Relaxed crystal structures

NbCoH3 (Cmcm), relaxed in r2SCAN:
{"group": "Cmcm", "cell": {"a": 3.378, "b": 9.941, "c": 4.234}, "sites": [["Nb", "4c", 0, 0.1359, 0.25], ["Co", "4c", 0, 0.4305, 0.25], ["H", "4c", 0, 0.9269, 0.25], ["H", "8f", 0, 0.3102, 0.5074]]}

TiNbCo4Al2 (R-3m), relaxed in r2SCAN:
{"group": "R-3m", "cell": {"a": 4.151, "c": 20.356}, "sites": [["Nb", "3a", 0, 0, 0], ["Ti", "3b", 0, 0, 0.5], ["Al", "6c", 0, 0, 0.2486], ["Co", "6c", 0, 0, 0.1253], ["Co", "6c", 0, 0, 0.3756]]}

Nb2Co4InGa (R-3m), relaxed in r2SCAN:
{"group": "R-3m", "cell": {"a": 4.263, "c": 20.949}, "sites": [["Ga", "3a", 0, 0, 0], ["In", "3b", 0, 0, 0.5], ["Nb", "6c", 0, 0, 0.2519], ["Co", "6c", 0, 0, 0.121], ["Co", "6c", 0, 0, 0.3721]]}

NbFeCoGe (F-43m), relaxed in r2SCAN:
{"group": "F-43m", "cell": {"a": 5.916}, "sites": [["Nb", "4a", 0, 0, 0], ["Ge", "4b", 0.5, 0.5, 0.5], ["Co", "4c", 0.25, 0.25, 0.25], ["Fe", "4d", 0.75, 0.75, 0.75]]}

TaNbCo4In2 (R-3m), relaxed in r2SCAN:
{"group": "R-3m", "cell": {"a": 4.335, "c": 21.247}, "sites": [["Nb", "3a", 0, 0, 0], ["Ta", "3b", 0, 0, 0.5], ["In", "6c", 0, 0, 0.2502], ["Co", "6c", 0, 0, 0.1255], ["Co", "6c", 0, 0, 0.3755]]}

TaNbCo4In2 (P4/mmm), relaxed in r2SCAN:
{"group": "P4/mmm", "cell": {"a": 4.337, "c": 6.128}, "sites": [["Nb", "1a", 0, 0, 0], ["Ta", "1d", 0.5, 0.5, 0.5], ["In", "1c", 0.5, 0.5, 0], ["In", "1b", 0, 0, 0.5], ["Co", "4i", 0, 0.5, 0.2518]]}

TaNbCo4In2 (P4/mmm), relaxed in r2SCAN:
{"group": "P4/mmm", "cell": {"a": 3.105, "c": 12.358}, "sites": [["Nb", "1a", 0, 0, 0], ["Ta", "1b", 0, 0, 0.5], ["In", "2g", 0, 0, 0.2502], ["Co", "2h", 0.5, 0.5, 0.1159], ["Co", "2h", 0.5, 0.5, 0.3889]]}
